Relaxed structures: Ba4LaRu3O12

In Ba4LaRu3O12, one Ru atom in 6 (site 1 of 2) was replaced by Fe, Mo or Ir. All runs used one cell of 40 atoms, in which the atoms and the lattice relaxed.

Ba4LaRu3O12 (R-3m), spin-polarized, not the ground state, relaxed in r2SCAN:
{"group": "R-3m", "cell": {"a": 5.937, "c": 29.859}, "sites": [["Ba", "6c", 0, 0, 0.1316], ["Ba", "6c", 0, 0, 0.2763], ["La", "3a", 0, 0, 0], ["O", "18h", 0.019, 0.5095, 0.1264], ["O", "18h", 0.0226, 0.5113, 0.2845], ["Ru", "3b", 0, 0, 0.5], ["Ru", "6c", 0, 0, 0.4169]]}

Ba4LaRu3O12 (R-3m), spin-polarized, not the ground state, relaxed in PBEsol:
{"group": "R-3m", "cell": {"a": 5.841, "c": 30.181}, "sites": [["Ba", "6c", 0, 0, 0.1305], ["Ba", "6c", 0, 0, 0.2748], ["La", "3a", 0, 0, 0], ["O", "18h", 0.0193, 0.5096, 0.1265], ["O", "18h", 0.0197, 0.5099, 0.2842], ["Ru", "3b", 0, 0, 0.5], ["Ru", "6c", 0, 0, 0.417]]}

Fe substituting for Ru (site 1 of 2) in Ba4LaRu3O12 (R-3m), 1 in 6, spin-polarized, not the ground state, relaxed in r2SCAN (doubtful: the run may have ended in a false, metastable or unconverged electronic or spin state):
{"group": "R-3m", "cell": {"a": 5.902, "c": 60.253}, "sites": [["Ba", "6c", 0, 0, 0.1129], ["Ba", "6c", 0, 0, 0.1839], ["Ba", "6c", 0, 0, 0.3158], ["Ba", "6c", 0, 0, 0.3874], ["Fe", "3b", 0, 0, 0.5], ["La", "6c", 0, 0, 0.2504], ["O", "18h", 0.0188, 0.5094, 0.6869], ["O", "18h", 0.0191, 0.5096, 0.1082], ["O", "18h", 0.0218, 0.5109, 0.6078], ["O", "18h", 0.0357, 0.5178, 0.1859], ["Ru", "3a", 0, 0, 0], ["Ru", "6c", 0, 0, 0.0414], ["Ru", "6c", 0, 0, 0.4583]]}

Fe substituting for Ru (site 1 of 2) in Ba4LaRu3O12 (R-3m), 1 in 6, spin-polarized, not the ground state, relaxed in PBEsol (doubtful):
{"group": "R-3m", "cell": {"a": 5.819, "c": 60.22}, "sites": [["Ba", "6c", 0, 0, 0.1121], ["Ba", "6c", 0, 0, 0.1852], ["Ba", "6c", 0, 0, 0.3161], ["Ba", "6c", 0, 0, 0.3861], ["Fe", "3a", 0, 0, 0], ["La", "6c", 0, 0, 0.2507], ["O", "18h", 0.019, 0.5095, 0.1076], ["O", "18h", 0.0194, 0.5097, 0.6087], ["O", "18h", 0.0198, 0.5099, 0.1869], ["O", "18h", 0.0296, 0.5148, 0.6856], ["Ru", "3b", 0, 0, 0.5], ["Ru", "6c", 0, 0, 0.0404], ["Ru", "6c", 0, 0, 0.4583]]}

Mo substituting for Ru (site 1 of 2) in Ba4LaRu3O12 (R-3m), 1 in 6, spin-polarized, not the ground state, relaxed in r2SCAN:
{"group": "R-3m", "cell": {"a": 5.952, "c": 59.732}, "sites": [["Ba", "6c", 0, 0, 0.1124], ["Ba", "6c", 0, 0, 0.1838], ["Ba", "6c", 0, 0, 0.3142], ["Ba", "6c", 0, 0, 0.3908], ["La", "6c", 0, 0, 0.2494], ["Mo", "3a", 0, 0, 0], ["O", "18h", 0.0198, 0.5099, 0.6082], ["O", "18h", 0.0198, 0.5099, 0.6856], ["O", "18h", 0.0212, 0.5106, 0.1873], ["O", "18h", 0.0256, 0.5128, 0.1067], ["Ru", "3b", 0, 0, 0.5], ["Ru", "6c", 0, 0, 0.0418], ["Ru", "6c", 0, 0, 0.4582]]}

Mo substituting for Ru (site 1 of 2) in Ba4LaRu3O12 (R-3m), 1 in 6, spin-polarized, not the ground state, relaxed in PBEsol:
{"group": "R-3m", "cell": {"a": 5.864, "c": 60.069}, "sites": [["Ba", "6c", 0, 0, 0.1111], ["Ba", "6c", 0, 0, 0.1861], ["Ba", "6c", 0, 0, 0.3155], ["Ba", "6c", 0, 0, 0.3872], ["La", "6c", 0, 0, 0.2502], ["Mo", "3b", 0, 0, 0.5], ["O", "18h", 0.0165, 0.5083, 0.1855], ["O", "18h", 0.0174, 0.5087, 0.1083], ["O", "18h", 0.0205, 0.5102, 0.6869], ["O", "18h", 0.022, 0.511, 0.6073], ["Ru", "3a", 0, 0, 0], ["Ru", "6c", 0, 0, 0.0418], ["Ru", "6c", 0, 0, 0.4585]]}

Ir substituting for Ru (site 1 of 2) in Ba4LaRu3O12 (R-3m), 1 in 6, spin-polarized, not the ground state, relaxed in r2SCAN:
{"group": "R-3m", "cell": {"a": 5.933, "c": 59.887}, "sites": [["Ba", "6c", 0, 0, 0.112], ["Ba", "6c", 0, 0, 0.1842], ["Ba", "6c", 0, 0, 0.3157], ["Ba", "6c", 0, 0, 0.3883], ["Ir", "3a", 0, 0, 0], ["La", "6c", 0, 0, 0.2498], ["O", "18h", 0.0187, 0.5093, 0.6872], ["O", "18h", 0.019, 0.5095, 0.1867], ["O", "18h", 0.0226, 0.5113, 0.1079], ["O", "18h", 0.0231, 0.5116, 0.6074], ["Ru", "3b", 0, 0, 0.5], ["Ru", "6c", 0, 0, 0.0419], ["Ru", "6c", 0, 0, 0.4586]]}

Ir substituting for Ru (site 1 of 2) in Ba4LaRu3O12 (R-3m), 1 in 6, spin-polarized, not the ground state, relaxed in PBEsol:
{"group": "R-3m", "cell": {"a": 5.843, "c": 60.437}, "sites": [["Ba", "6c", 0, 0, 0.1127], ["Ba", "6c", 0, 0, 0.1847], ["Ba", "6c", 0, 0, 0.3151], ["Ba", "6c", 0, 0, 0.3875], ["Ir", "3a", 0, 0, 0], ["La", "6c", 0, 0, 0.2498], ["O", "18h", 0.0178, 0.5089, 0.687], ["O", "18h", 0.0193, 0.5096, 0.1867], ["O", "18h", 0.0197, 0.5098, 0.108], ["O", "18h", 0.0202, 0.5101, 0.6077], ["Ru", "3b", 0, 0, 0.5], ["Ru", "6c", 0, 0, 0.0417], ["Ru", "6c", 0, 0, 0.4586]]}
